Relaxed structures from a DFT study of interstitial Cu at the coherent twin boundary on (111) in ZnSe (F-43m)

They can include metastable forms and reference structures, such as a clean host or a free molecule. Learned potentials proposed many of the starting structures, and made any amorphous part.

A guest at one site (CuSe120Zn120, charge +1), relaxed in r2SCAN:
241
Lattice="12.0207 -6.9402 0 0 13.8803 0 0 0 32.7394" pbc="T T T"
Se 6.006 -3.465 2.434
Se 10.006 -3.465 2.427
Se 4.005 -0.011 2.424
Se 8.014 0.001 2.431
Se 12.011 0.008 2.427
Se 1.965 3.493 2.41
Se 6.019 3.478 2.424
Se 10.011 3.472 2.434
Se 4.007 6.946 2.428
Se 8.017 6.946 2.429
Se 12.016 6.938 2.428
Se 2 10.405 2.429
Zn 3.977 2.331 3.067
Zn 8.007 -4.622 3.243
Zn 11.997 -4.632 3.226
Zn 6.02 -1.155 3.245
Zn 10.016 -1.156 3.244
Zn 8.017 2.305 3.245
Zn 12.014 2.318 3.243
Zn 1.997 5.808 3.226
Zn 6.012 5.796 3.223
Zn 10.013 5.783 3.242
Zn 4.006 9.259 3.242
Zn 1.994 12.717 3.223
Se 4.044 2.292 5.614
Se 8.018 -4.622 5.704
Se 12.002 -4.625 5.692
Se 6.021 -1.162 5.708
Se 10.024 -1.16 5.705
Se 8.024 2.307 5.708
Se 12.019 2.308 5.704
Se 1.993 5.799 5.692
Se 6.058 5.803 5.692
Se 10.026 5.785 5.704
Se 4.01 9.247 5.704
Se 2.011 12.674 5.692
Zn 1.926 1.07 6.438
Zn 4.043 4.738 6.439
Zn 4.034 -2.33 6.532
Zn 8.027 -2.316 6.536
Zn 6.043 1.139 6.532
Zn 10.026 1.148 6.536
Zn -0.001 4.628 6.531
Zn 8.042 4.613 6.532
Zn 12.009 4.611 6.534
Zn 2.002 8.112 6.537
Zn 6.019 8.116 6.534
Zn 10.004 8.091 6.537
Cu 3.258 2.746 7.79
Se 4.037 -2.33 8.989
Se 8.021 -2.318 8.995
Se 12.015 -2.309 8.99
Se 1.968 1.149 9.031
Se 6.022 1.15 9.011
Se 10.025 1.154 8.995
Se 8.044 4.61 8.989
Se 3.997 4.663 9.031
Se 2.002 8.102 8.995
Se 6.012 8.091 8.993
Se 10.012 8.096 8.995
Se 0.007 11.569 8.993
Zn 8.012 -4.626 9.829
Zn 6.029 -1.173 9.84
Zn 10.01 -1.152 9.832
Zn 8.038 2.306 9.84
Zn 6.103 5.799 9.834
Zn 10.033 5.79 9.834
Zn 4.009 9.237 9.834
Zn -0.001 9.255 9.829
Zn 2.036 12.636 9.834
Zn 11.975 -4.598 9.851
Zn 1.956 5.809 9.85
Zn 4.1 2.26 10.043
Se 12.009 -4.624 12.286
Se 2.004 -1.153 12.27
Se 6.014 -1.159 12.281
Se 10.016 -1.155 12.275
Se 8.018 2.312 12.281
Se 1.995 5.792 12.286
Se 6.007 5.782 12.27
Se 10.015 5.784 12.275
Se -0.001 9.257 12.273
Se 4.006 9.256 12.275
Se 8.011 9.253 12.273
Se 4.004 2.315 12.398
Zn 10.004 -3.464 13.111
Zn 4.011 -0.04 13.137
Zn 8.017 -0.001 13.111
Zn 12.009 0.009 13.111
Zn 1.961 3.495 13.131
Zn 6.047 3.487 13.137
Zn 10.022 3.473 13.107
Zn 4.005 6.947 13.105
Zn 8.014 6.944 13.104
Zn 12.014 6.939 13.105
Zn 2.001 10.409 13.104
Zn 6.011 10.406 13.107
Se -0.001 0 15.546
Se 10.017 3.472 15.549
Se 4.007 6.941 15.546
Se 8.013 6.941 15.546
Se 2.003 10.411 15.546
Se 6.009 10.41 15.549
Se 10.013 -3.468 15.552
Se 4.005 -0.007 15.57
Se 8.013 0.001 15.552
Se 12.017 0.003 15.552
Se 1.996 3.475 15.567
Se 6.016 3.476 15.57
Zn 10.016 -5.782 16.371
Zn 8.01 -2.313 16.376
Zn 12.01 -2.307 16.382
Zn 1.997 1.156 16.379
Zn 6.013 1.156 16.38
Zn 10.015 1.16 16.376
Zn 4.005 4.633 16.379
Zn 8.022 4.633 16.383
Zn 2.002 8.098 16.371
Zn 6.01 8.097 16.373
Zn 0 11.567 16.373
Zn 4.006 11.557 16.383
Se 10.016 -5.782 18.816
Se 8.011 -2.312 18.82
Se 12.016 -2.31 18.825
Se 2 1.158 18.822
Se 6.009 1.158 18.823
Se 10.015 1.159 18.82
Se 4.005 4.629 18.822
Se 8.015 4.63 18.825
Se 2.002 8.098 18.816
Se 6.009 8.097 18.818
Se -0.001 11.568 18.818
Se 4.005 11.565 18.825
Zn 8.012 -4.626 19.637
Zn 12.017 -4.625 19.639
Zn 2.001 -1.156 19.64
Zn 6.008 -1.156 19.641
Zn 10.012 -1.154 19.641
Zn 4.004 2.315 19.64
Zn 8.012 2.315 19.641
Zn 2 5.786 19.639
Zn 6.009 5.786 19.64
Zn 10.019 5.787 19.64
Zn -0.001 9.255 19.637
Zn 4.005 9.251 19.64
Se 8.011 -4.626 22.085
Se 12.018 -4.625 22.087
Se 2.001 -1.155 22.087
Se 6.007 -1.155 22.088
Se 10.014 -1.154 22.088
Se 4.004 2.315 22.087
Se 8.011 2.316 22.088
Se 12.019 2.315 22.085
Se 2.001 5.786 22.087
Se 6.008 5.785 22.087
Se 10.016 5.786 22.088
Se 4.004 9.254 22.088
Zn 12.019 -6.938 22.908
Zn 6.008 -3.469 22.907
Zn 10.014 -3.468 22.907
Zn 4.004 0.002 22.908
Zn 8.01 0.002 22.908
Zn 12.018 0.002 22.907
Zn 2 3.472 22.907
Zn 6.008 3.472 22.908
Zn 10.015 3.472 22.907
Zn 4.004 6.941 22.908
Zn 8.012 6.942 22.907
Zn 2.001 10.411 22.907
Se 12.018 -6.938 25.365
Se 6.008 -3.468 25.365
Se 10.014 -3.468 25.365
Se 4.003 0.002 25.365
Se 8.01 0.003 25.365
Se 12.017 0.002 25.365
Se 2 3.472 25.364
Se 6.007 3.472 25.365
Se 10.015 3.472 25.365
Se 4.004 6.942 25.365
Se 8.011 6.942 25.365
Se 2.001 10.412 25.365
Zn 8.011 -4.625 26.178
Zn 12.018 -4.625 26.177
Zn 2 -1.155 26.178
Zn 6.007 -1.155 26.177
Zn 10.013 -1.154 26.176
Zn 4.004 2.316 26.177
Zn 8.011 2.316 26.177
Zn 12.018 2.315 26.178
Zn 2 5.785 26.177
Zn 6.008 5.786 26.178
Zn 10.015 5.785 26.177
Zn 4.004 9.255 26.177
Se 8.011 -4.624 28.633
Se 12.017 -4.624 28.632
Se 2 -1.155 28.633
Se 6.006 -1.154 28.633
Se 10.011 -1.153 28.631
Se 4.004 2.316 28.633
Se 8.01 2.316 28.633
Se 12.017 2.315 28.633
Se 2 5.786 28.632
Se 6.008 5.787 28.633
Se 10.015 5.786 28.633
Se 4.004 9.255 28.633
Zn 10.014 -5.781 29.439
Zn 4.003 -2.313 29.438
Zn 8.009 -2.311 29.44
Zn 12.014 -2.309 29.433
Zn 2 1.158 29.438
Zn 6.007 1.159 29.439
Zn 10.013 1.16 29.44
Zn 4.004 4.63 29.438
Zn 8.012 4.63 29.438
Zn 12.017 4.628 29.441
Zn 2 8.099 29.439
Zn 6.008 8.1 29.441
Se 10.015 -5.78 31.899
Se 8.008 -2.31 31.9
Se 12.008 -2.306 31.892
Se 2 1.159 31.899
Se 6.007 1.159 31.9
Se 10.012 1.161 31.9
Se 4.004 4.629 31.899
Se 8.015 4.633 31.898
Se 12.017 4.628 31.902
Se 2 8.097 31.899
Se 6.008 8.1 31.902
Se 4.003 11.564 31.898
Zn 6.007 -3.467 32.71
Zn 10.01 -3.467 32.703
Zn 4.004 -0.005 32.693
Zn 8.011 0.002 32.706
Zn 12.015 0.006 32.703
Zn 1.99 3.479 32.681
Zn 6.014 3.475 32.693
Zn 10.014 3.472 32.71
Zn 4.004 6.944 32.702
Zn 8.013 6.945 32.705
Zn 12.017 6.941 32.702
Zn 1.999 10.41 32.705

A guest at one site (CuSe120Zn120, charge +1), relaxed in r2SCAN:
241
Lattice="12.0207 -6.9402 0 0 13.8803 0 0 0 32.7394" pbc="T T T"
Cu 4.008 4.619 1.602
Se 6.021 -3.474 2.43
Se 10.008 -3.473 2.43
Se 4.007 -0.021 2.433
Se 8.014 -0.02 2.43
Se 12.011 -0.003 2.433
Se 1.976 3.445 2.45
Se 10.028 3.467 2.43
Se 8.025 6.937 2.433
Se 4.007 6.963 2.45
Se 1.994 10.407 2.43
Se 0.001 13.86 2.43
Se 6.039 3.445 2.45
Zn 11.921 -4.694 3.307
Zn 6.013 -1.165 3.274
Zn 10.018 -1.168 3.274
Zn 8.115 2.246 3.307
Zn 4.008 2.254 3.301
Zn 1.96 5.8 3.301
Zn 6.055 5.8 3.301
Zn 10.018 5.773 3.274
Zn 0.002 9.246 3.274
Zn 8.013 9.246 3.274
Zn 4.008 9.362 3.307
Zn 2.002 12.716 3.274
Se 6.011 -1.169 5.716
Se 10.015 -1.164 5.716
Se 0.003 2.305 5.729
Se 4.008 2.304 5.727
Se 8.013 2.305 5.729
Se 12.018 2.306 5.716
Se 2.004 5.774 5.727
Se 6.011 5.774 5.727
Se 10.021 5.776 5.716
Se 4.008 9.242 5.729
Se 8.018 9.246 5.716
Se 2.005 12.711 5.716
Zn 8.014 -2.322 6.553
Zn 12.013 -2.316 6.555
Zn 2.005 1.137 6.555
Zn 6.01 1.137 6.555
Zn 10.022 1.146 6.558
Zn 4.008 4.618 6.558
Zn 8.023 4.624 6.555
Zn 1.994 8.092 6.555
Zn 6.021 8.092 6.555
Zn 10.014 8.086 6.558
Zn 0.001 11.558 6.553
Zn 4.008 11.562 6.559
Se 8.014 -2.322 9
Se 2.004 1.147 9.001
Se 6.011 1.147 9.001
Se 10.019 1.147 9.003
Se 0 4.618 9.001
Se 4.008 4.618 9.002
Se 8.015 4.618 9.001
Se 2.004 8.088 9.001
Se 6.011 8.088 9.001
Se 10.017 8.087 9.003
Se 0.001 11.558 9
Se 4.008 11.559 9.003
Zn 6.012 -1.166 9.829
Zn 10.017 -1.167 9.829
Zn 0 2.304 9.828
Zn 4.008 2.303 9.828
Zn 8.015 2.304 9.828
Zn 2.003 5.775 9.828
Zn 6.012 5.775 9.828
Zn 10.019 5.774 9.829
Zn 0.001 9.246 9.829
Zn 4.008 9.245 9.828
Zn 8.014 9.246 9.829
Zn 2.003 12.714 9.829
Se 6.011 -1.166 12.271
Se 10.018 -1.166 12.271
Se 0.001 2.304 12.271
Se 4.008 2.304 12.271
Se 8.014 2.304 12.271
Se 2.004 5.774 12.271
Se 6.011 5.774 12.271
Se 10.018 5.774 12.271
Se 0.001 9.245 12.271
Se 4.008 9.244 12.271
Se 8.014 9.245 12.271
Se 2.004 12.715 12.271
Zn 10.018 -3.479 13.092
Zn 4.007 -0.009 13.092
Zn 8.014 -0.009 13.092
Zn 2.004 3.461 13.091
Zn 6.011 3.461 13.091
Zn 10.018 3.461 13.092
Zn 0 6.931 13.092
Zn 4.007 6.931 13.091
Zn 8.014 6.931 13.092
Zn 2.004 10.401 13.092
Zn 6.011 10.401 13.092
Zn 0.001 13.871 13.092
Se 10.018 -3.479 15.54
Se 4.007 -0.009 15.54
Se 8.014 -0.009 15.54
Se 2.004 3.461 15.539
Se 6.011 3.461 15.539
Se 10.018 3.461 15.54
Se 0.001 6.931 15.54
Se 4.007 6.931 15.539
Se 8.014 6.931 15.54
Se 2.004 10.401 15.54
Se 6.011 10.401 15.54
Se 0.001 13.871 15.54
Zn 8.014 -2.322 16.355
Zn 2.004 1.148 16.356
Zn 6.011 1.148 16.356
Zn 10.018 1.148 16.356
Zn 0.001 4.618 16.356
Zn 4.007 4.618 16.356
Zn 8.014 4.618 16.356
Zn 2.004 8.088 16.356
Zn 6.011 8.088 16.356
Zn 10.018 8.088 16.356
Zn 0 11.558 16.355
Zn 4.007 11.558 16.356
Se 8.014 -2.322 18.807
Se 2.004 1.148 18.808
Se 6.011 1.148 18.808
Se 10.018 1.148 18.808
Se 0.001 4.618 18.808
Se 4.007 4.618 18.808
Se 8.014 4.618 18.808
Se 2.004 8.088 18.808
Se 6.011 8.088 18.808
Se 10.018 8.088 18.808
Se 0 11.558 18.807
Se 4.007 11.558 18.808
Zn 6.011 -1.166 19.619
Zn 10.017 -1.166 19.619
Zn 0 2.304 19.62
Zn 4.007 2.304 19.62
Zn 8.014 2.304 19.62
Zn 2.004 5.774 19.62
Zn 6.011 5.774 19.62
Zn 10.018 5.774 19.619
Zn 0 9.245 19.619
Zn 4.007 9.244 19.62
Zn 8.014 9.245 19.619
Zn 2.004 12.714 19.619
Se 6.011 -1.166 22.075
Se 10.017 -1.166 22.075
Se 0 2.304 22.076
Se 4.007 2.304 22.076
Se 8.014 2.304 22.076
Se 2.004 5.774 22.076
Se 6.011 5.774 22.076
Se 10.018 5.774 22.075
Se 0 9.245 22.075
Se 4.007 9.244 22.076
Se 8.014 9.245 22.075
Se 2.003 12.714 22.075
Zn 10.018 -3.479 22.889
Zn 4.007 -0.01 22.887
Zn 8.014 -0.009 22.889
Zn 2.004 3.461 22.889
Zn 6.011 3.461 22.889
Zn 10.018 3.461 22.889
Zn -0.001 6.932 22.887
Zn 4.007 6.931 22.889
Zn 8.015 6.932 22.887
Zn 2.004 10.401 22.889
Zn 6.011 10.401 22.889
Zn 0 13.871 22.889
Se 10.018 -3.479 25.356
Se 4.007 -0.013 25.354
Se 8.014 -0.009 25.356
Se 12.018 -0.007 25.354
Se 2.004 3.461 25.357
Se 6.011 3.461 25.357
Se 10.018 3.461 25.356
Se 4.007 6.931 25.357
Se 8.018 6.933 25.354
Se 2.004 10.401 25.356
Se 6.011 10.401 25.356
Se 0.001 13.871 25.356
Zn 6.012 -1.166 26.164
Zn 10.016 -1.166 26.163
Zn -0.001 2.304 26.162
Zn 4.007 2.299 26.153
Zn 8.016 2.304 26.162
Zn 1.999 5.777 26.153
Zn 6.016 5.777 26.153
Zn 10.019 5.774 26.163
Zn 0 9.246 26.163
Zn 4.007 9.246 26.162
Zn 8.014 9.246 26.163
Zn 2.003 12.714 26.164
Se 12.018 -4.637 28.625
Se 6.011 -1.167 28.626
Se 10.016 -1.166 28.626
Se 4.007 2.288 28.623
Se 8.017 2.303 28.625
Se 1.99 5.783 28.623
Se 6.025 5.783 28.623
Se 10.019 5.775 28.626
Se 0 9.246 28.626
Se 4.007 9.248 28.626
Se 8.015 9.246 28.626
Se 2.003 12.713 28.626
Zn 4.007 4.618 29.3
Zn 8.014 -2.322 29.435
Zn 12.011 -2.329 29.432
Zn 1.993 1.143 29.432
Zn 6.022 1.143 29.432
Zn 10.021 1.146 29.434
Zn 8.024 4.611 29.432
Zn 2.005 8.1 29.432
Zn 6.01 8.1 29.432
Zn 10.015 8.086 29.434
Zn 0 11.558 29.435
Zn 4.007 11.562 29.434
Se 8.014 -2.322 31.898
Se 12.011 -2.316 31.897
Se 2.004 1.136 31.897
Se 6.011 1.136 31.897
Se 10.018 1.148 31.897
Se 4.007 4.618 31.861
Se 8.025 4.624 31.897
Se 1.993 8.094 31.897
Se 6.021 8.094 31.897
Se 10.018 8.088 31.897
Se 0.001 11.558 31.898
Se 4.007 11.558 31.897
Zn 6.01 -3.471 32.711
Zn 10.011 -3.484 32.711
Zn 4.007 -0.015 32.717
Zn 8.022 -0.012 32.711
Zn 12.016 -0.006 32.717
Zn 1.96 3.436 32.683
Zn 6.055 3.436 32.683
Zn 10.024 3.456 32.711
Zn 8.02 6.935 32.717
Zn 12.014 6.928 32.711
Zn 4.007 6.983 32.683
Zn 2.005 10.41 32.711

A guest at one site (CuSe120Zn120, charge +1), relaxed in r2SCAN:
241
Lattice="12.0207 -6.9402 0 0 13.8803 0 0 0 32.7394" pbc="T T T"
Se 10.009 -3.475 2.432
Se 3.998 -0.004 2.434
Se 8.005 -0.004 2.433
Se 12.012 -0.004 2.432
Se 1.992 3.468 2.431
Se 6.002 3.466 2.433
Se 10.012 3.468 2.431
Se 3.998 6.936 2.432
Se 8.006 6.936 2.432
Se 12.012 6.936 2.432
Se 1.995 10.406 2.432
Se 6.002 10.402 2.431
Zn 12.011 -4.632 3.238
Zn 6.002 -1.167 3.228
Zn 10.011 -1.162 3.236
Zn 3.994 2.312 3.228
Zn 8.01 2.312 3.228
Zn 12.014 2.308 3.238
Zn 1.995 5.781 3.238
Zn 6.002 5.781 3.235
Zn 10.009 5.781 3.238
Zn 3.997 9.248 3.238
Zn 8.007 9.249 3.238
Zn 1.993 12.718 3.236
Se 12.011 -4.631 5.701
Se 6.002 -1.178 5.699
Se 10.012 -1.163 5.699
Se 3.984 2.317 5.699
Se 8.02 2.317 5.699
Se 12.014 2.309 5.701
Se 1.994 5.78 5.701
Se 6.002 5.783 5.699
Se 10.01 5.78 5.701
Se 3.998 9.248 5.701
Se 8.006 9.248 5.701
Se 1.992 12.717 5.699
Zn 6.002 1.152 6.381
Zn 8.017 -2.322 6.513
Zn 12.015 -2.319 6.515
Zn 1.985 1.145 6.513
Zn 10.019 1.145 6.513
Zn 4 4.635 6.513
Zn 8.004 4.635 6.513
Zn 12.01 4.621 6.515
Zn 1.995 8.093 6.516
Zn 6.002 8.096 6.515
Zn 10.009 8.093 6.516
Zn 3.987 11.558 6.513
Se 8.017 -2.323 8.983
Se 12.012 -2.318 8.984
Se 1.985 1.146 8.983
Se 10.019 1.146 8.983
Se 6.002 1.153 8.951
Se 3.999 4.635 8.983
Se 8.005 4.635 8.983
Se 12.013 4.623 8.984
Se 1.995 8.093 8.985
Se 6.002 8.092 8.984
Se 10.009 8.093 8.985
Se 3.987 11.557 8.983
Zn 12.006 -4.626 9.799
Zn 6.002 -1.213 9.771
Zn 10.015 -1.164 9.806
Zn 3.953 2.335 9.771
Zn 8.051 2.335 9.771
Zn 12.019 2.314 9.799
Zn 1.987 5.782 9.799
Zn 6.002 5.786 9.806
Zn 10.017 5.782 9.799
Zn 4 9.241 9.799
Zn 8.004 9.241 9.799
Zn 1.989 12.716 9.806
Cu 6.002 1.153 11.433
Se 12.003 -4.637 12.257
Se 6.002 -1.194 12.276
Se 10.019 -1.167 12.26
Se 3.97 2.326 12.276
Se 8.034 2.326 12.276
Se 1.996 5.791 12.257
Se 6.002 5.791 12.26
Se 10.008 5.791 12.257
Se 0.001 9.243 12.257
Se 3.988 9.244 12.257
Se 8.015 9.244 12.257
Se 1.985 12.713 12.26
Zn 10.007 -3.476 13.101
Zn 3.954 -0.03 13.127
Zn 8.05 -0.03 13.128
Zn 12.013 -0.002 13.101
Zn 1.894 3.524 13.134
Zn 6.002 3.517 13.128
Zn 10.11 3.524 13.134
Zn 3.997 6.935 13.101
Zn 8.007 6.935 13.101
Zn 12.012 6.938 13.101
Zn 6.002 10.289 13.134
Zn 1.997 10.405 13.101
Se 10.012 -3.476 15.543
Se 12.015 -0.006 15.543
Se 3.999 6.939 15.543
Se 8.005 6.939 15.543
Se 12.009 6.934 15.543
Se 1.992 10.404 15.543
Se 3.998 -0.004 15.554
Se 8.005 -0.004 15.554
Se 1.997 3.465 15.556
Se 6.002 3.466 15.554
Se 10.007 3.464 15.556
Se 6.002 10.408 15.556
Zn 8.015 -2.322 16.377
Zn 12.008 -2.316 16.381
Zn 1.986 1.146 16.377
Zn 10.017 1.146 16.377
Zn 6.002 1.152 16.38
Zn 4 4.633 16.377
Zn 8.004 4.633 16.377
Zn 12.016 4.624 16.381
Zn 1.995 8.092 16.375
Zn 6.002 8.088 16.381
Zn 10.009 8.092 16.375
Zn 3.988 11.558 16.377
Se 8.006 -2.318 18.817
Se 12.012 -2.318 18.82
Se 1.994 1.152 18.817
Se 6.002 1.152 18.818
Se 10.009 1.152 18.817
Se 3.998 4.623 18.817
Se 8.005 4.623 18.817
Se 12.012 4.622 18.82
Se 1.995 8.092 18.816
Se 6.002 8.092 18.82
Se 10.009 8.092 18.816
Se 3.998 11.562 18.817
Zn 12.011 -4.632 19.642
Zn 6.002 -1.162 19.641
Zn 10.008 -1.161 19.643
Zn 3.997 2.309 19.641
Zn 8.006 2.309 19.641
Zn 12.013 2.308 19.642
Zn 1.995 5.78 19.642
Zn 6.002 5.779 19.643
Zn 10.009 5.78 19.642
Zn 3.997 9.248 19.642
Zn 8.006 9.248 19.642
Zn 1.995 12.719 19.643
Se 12.012 -4.631 22.086
Se 6.002 -1.161 22.085
Se 10.008 -1.161 22.087
Se 3.998 2.309 22.085
Se 8.005 2.309 22.085
Se 12.012 2.309 22.086
Se 1.995 5.779 22.086
Se 6.002 5.779 22.087
Se 10.008 5.779 22.086
Se 3.998 9.249 22.086
Se 8.005 9.249 22.086
Se 1.995 12.719 22.087
Zn 10.008 -3.475 22.912
Zn 3.998 -0.004 22.912
Zn 8.005 -0.004 22.912
Zn 12.012 -0.005 22.912
Zn 1.995 3.465 22.912
Zn 6.001 3.465 22.912
Zn 10.008 3.465 22.912
Zn 3.998 6.936 22.912
Zn 8.005 6.936 22.912
Zn 12.012 6.936 22.912
Zn 1.995 10.405 22.912
Zn 6.002 10.406 22.912
Se 10.009 -3.475 25.366
Se 3.998 -0.004 25.365
Se 8.005 -0.004 25.365
Se 12.012 -0.005 25.366
Se 1.995 3.465 25.365
Se 6.002 3.465 25.365
Se 10.008 3.465 25.365
Se 3.998 6.936 25.366
Se 8.005 6.936 25.366
Se 12.012 6.936 25.366
Se 1.995 10.406 25.366
Se 6.002 10.406 25.365
Zn 12.012 -4.631 26.184
Zn 6.002 -1.161 26.184
Zn 10.008 -1.161 26.183
Zn 3.998 2.309 26.184
Zn 8.005 2.309 26.184
Zn 12.012 2.309 26.184
Zn 1.995 5.779 26.184
Zn 6.002 5.779 26.183
Zn 10.008 5.779 26.184
Zn 3.998 9.249 26.184
Zn 8.005 9.249 26.184
Zn 1.995 12.719 26.183
Se 12.012 -4.631 28.635
Se 6.002 -1.161 28.635
Se 10.008 -1.161 28.635
Se 3.998 2.309 28.635
Se 8.005 2.309 28.635
Se 12.012 2.309 28.635
Se 1.995 5.779 28.635
Se 6.002 5.779 28.635
Se 10.008 5.779 28.635
Se 3.998 9.249 28.635
Se 8.005 9.249 28.635
Se 1.995 12.719 28.635
Zn 8.005 -2.318 29.447
Zn 12.012 -2.318 29.446
Zn 1.995 1.152 29.447
Zn 6.002 1.152 29.447
Zn 10.009 1.152 29.447
Zn 3.998 4.622 29.447
Zn 8.005 4.622 29.447
Zn 12.012 4.622 29.446
Zn 1.995 8.092 29.446
Zn 6.002 8.092 29.446
Zn 10.009 8.092 29.446
Zn 3.998 11.563 29.447
Se 8.005 -2.318 31.903
Se 12.012 -2.317 31.902
Se 1.995 1.152 31.903
Se 6.002 1.152 31.904
Se 10.009 1.152 31.903
Se 3.998 4.622 31.903
Se 8.005 4.622 31.903
Se 12.013 4.623 31.902
Se 1.995 8.092 31.903
Se 6.002 8.092 31.902
Se 10.009 8.092 31.903
Se 3.998 11.563 31.903
Zn 10.009 -3.475 32.711
Zn 3.998 -0.004 32.711
Zn 8.005 -0.004 32.711
Zn 12.012 -0.004 32.711
Zn 1.994 3.466 32.709
Zn 6.002 3.466 32.711
Zn 10.01 3.466 32.709
Zn 3.998 6.936 32.711
Zn 8.006 6.936 32.711
Zn 12.012 6.936 32.711
Zn 1.995 10.406 32.711
Zn 6.002 10.405 32.709
